Relaxed structures: Fm-3m YP(100) on P4/nmm TaMoN(001)

5 cells of YP(100) on 8 of TaMoN(001), with [031] along [110]; the film is strained by −3.1% and −3.1% in the plane and +0.6% along its normal. The learned potential PET-MAD placed the film on the substrate, for up to three pairs of terminations. DFT then relaxed up to 6 Å on each side of the interface, with the rest of the substrate held and the rest of the film rigid, and the same atoms of each slab alone.

The interface (32 Mo, 32 N, 25 P, 32 Ta and 25 Y atoms), relaxed in r2SCAN+rVV10:
146
Lattice="6.1437 6.1437 0 -6.1437 6.1437 0 0 0 40.96" pbc="T T F"
N -0.003 1.529 6.63
N -3.075 4.601 6.63
N -0.003 4.601 6.63
N 3.069 4.601 6.63
N -3.075 7.673 6.63
N -0.003 7.673 6.63
N 3.069 7.673 6.63
N -0.003 10.745 6.63
Ta -1.538 3.066 6.993
Ta 1.534 3.066 6.993
Ta -4.61 6.137 6.993
Ta -1.538 6.137 6.993
Ta 1.534 6.137 6.993
Ta 4.606 6.137 6.993
Ta -1.538 9.209 6.993
Ta 1.534 9.209 6.993
Mo -0.005 1.532 8.824
Mo -3.076 4.604 8.824
Mo -0.005 4.604 8.824
Mo 3.067 4.604 8.824
Mo -3.076 7.676 8.824
Mo -0.004 7.676 8.824
Mo 3.067 7.676 8.824
Mo -0.005 10.748 8.824
Mo -1.542 3.068 10.31
Mo 1.53 3.068 10.31
Mo -4.614 6.14 10.31
Mo -1.542 6.14 10.31
Mo 1.53 6.14 10.31
Mo 4.602 6.14 10.31
Mo -1.542 9.212 10.31
Mo 1.53 9.212 10.31
Ta 0 1.536 12.146
Ta -3.072 4.608 12.146
Ta 0 4.608 12.146
Ta 3.072 4.608 12.146
Ta -3.072 7.68 12.146
Ta 0 7.68 12.146
Ta 3.072 7.68 12.146
Ta 0 10.752 12.146
N -1.536 3.072 12.484
N 1.536 3.072 12.484
N -4.608 6.144 12.484
N -1.536 6.144 12.484
N 1.536 6.144 12.484
N 4.608 6.144 12.484
N -1.536 9.216 12.484
N 1.536 9.216 12.484
N 0 1.536 14.4
N -3.072 4.608 14.4
N 0 4.608 14.4
N 3.072 4.608 14.4
N -3.072 7.68 14.4
N 0 7.68 14.4
N 3.072 7.68 14.4
N 0 10.752 14.4
Ta -1.536 3.072 14.738
Ta 1.536 3.072 14.738
Ta -4.608 6.144 14.738
Ta -1.536 6.144 14.738
Ta 1.536 6.144 14.738
Ta 4.608 6.144 14.738
Ta -1.536 9.216 14.738
Ta 1.536 9.216 14.738
Mo -0.011 1.523 16.586
Mo -3.079 4.596 16.566
Mo 0.011 4.601 16.566
Mo 3.081 4.621 16.586
Mo -3.084 7.687 16.566
Mo 0.007 7.691 16.566
Mo 3.085 7.67 16.586
Mo -0.013 10.762 16.586
Mo -1.536 6.144 17.98
Mo -1.518 3.045 18.081
Mo 1.536 3.072 18.062
Mo -4.635 6.126 18.08
Mo 1.563 6.162 18.081
Mo -1.554 9.243 18.08
Mo 1.536 9.216 18.062
Mo 4.608 6.144 18.198
Ta -3.008 4.585 19.872
Ta 0.024 4.671 19.873
Ta -3.095 7.617 19.871
Ta -0.063 7.705 19.871
Ta 0.07 1.514 20.072
Ta 3.002 4.63 20.071
N -1.535 6.145 20.06
Ta 3.094 7.75 20.072
Ta -0.022 10.682 20.07
N -1.44 3.12 20.241
N 1.536 3.071 20.18
N -4.56 6.048 20.239
N 1.489 6.24 20.239
N -1.632 9.169 20.238
N 1.536 9.217 20.18
N 4.607 6.144 20.415
P 0.889 1.305 22.807
P 2.174 4.832 22.806
P 3.295 8.568 22.807
P -0.232 9.853 22.806
P -1.541 6.14 22.88
Y 4.604 6.14 22.911
Y -0.391 3.653 23.045
Y -4.028 4.989 23.046
Y 0.947 7.289 23.046
Y -2.691 8.627 23.047
Y 0.902 1.229 25.799
P -0.316 3.683 25.768
P -3.996 4.915 25.768
Y 2.162 4.906 25.799
Y -1.54 6.139 25.826
P 4.604 6.139 25.755
P 0.916 7.364 25.768
P -2.764 8.596 25.768
Y 3.37 8.581 25.798
Y -0.306 9.841 25.799
P 0.918 1.224 28.631
Y -0.311 3.682 28.631
Y -3.997 4.91 28.631
P 2.146 4.91 28.631
P -1.54 6.139 28.631
Y 4.604 6.139 28.631
Y 0.918 7.368 28.631
Y -2.769 8.597 28.631
P 3.375 8.597 28.631
P -0.311 9.825 28.631
Y 0.919 1.228 31.485
P -0.313 3.687 31.466
P -3.999 4.915 31.466
Y 2.148 4.915 31.485
Y -1.538 6.143 31.485
P 4.602 6.144 31.466
P 0.916 7.373 31.466
P -2.77 8.602 31.466
Y 3.377 8.601 31.485
Y -0.31 9.83 31.485
Y -0.31 3.687 34.241
Y -3.996 4.916 34.241
Y 4.605 6.145 34.241
Y 0.919 7.373 34.241
Y -2.768 8.602 34.241
P 0.919 1.23 34.368
P 2.148 4.916 34.368
P -1.539 6.145 34.368
P 3.376 8.602 34.368
P -0.31 9.831 34.368

The strained slab of Fm-3m YP(100) alone (25 P and 25 Y atoms), relaxed in r2SCAN+rVV10:
50
Lattice="6.1437 6.1437 0 -6.1437 6.1437 0 0 0 25.6" pbc="T T F"
P 0.921 1.225 7.064
P 2.15 4.912 7.064
P -1.536 6.14 7.064
P 3.379 8.598 7.064
P -0.307 9.826 7.064
Y -0.307 3.683 7.19
Y -3.994 4.911 7.19
Y 4.608 6.14 7.19
Y 0.922 7.369 7.19
Y -2.765 8.598 7.19
Y 0.92 1.223 9.942
Y 2.149 4.909 9.942
Y -1.537 6.138 9.942
Y 3.378 8.595 9.942
Y -0.308 9.824 9.942
P -0.31 3.682 9.964
P -3.996 4.911 9.964
P 4.605 6.139 9.964
P 0.918 7.368 9.964
P -2.768 8.597 9.964
P 0.923 1.22 12.798
Y -0.306 3.678 12.798
Y -3.992 4.907 12.798
P 2.152 4.907 12.798
P -1.535 6.136 12.798
Y 4.609 6.136 12.798
Y 0.923 7.364 12.798
Y -2.763 8.593 12.798
P 3.38 8.593 12.798
P -0.306 9.822 12.798
P -0.308 3.683 15.633
P -3.994 4.912 15.633
P 4.607 6.14 15.633
P 0.921 7.369 15.633
P -2.765 8.598 15.633
Y 0.924 1.225 15.653
Y 2.153 4.911 15.653
Y -1.533 6.14 15.653
Y 3.382 8.597 15.653
Y -0.305 9.826 15.653
Y -0.305 3.683 18.408
Y -3.991 4.912 18.408
Y 4.61 6.141 18.408
Y 0.924 7.37 18.408
Y -2.762 8.598 18.408
P 0.924 1.226 18.535
P 2.153 4.912 18.535
P -1.533 6.141 18.535
P 3.382 8.599 18.535
P -0.305 9.827 18.535
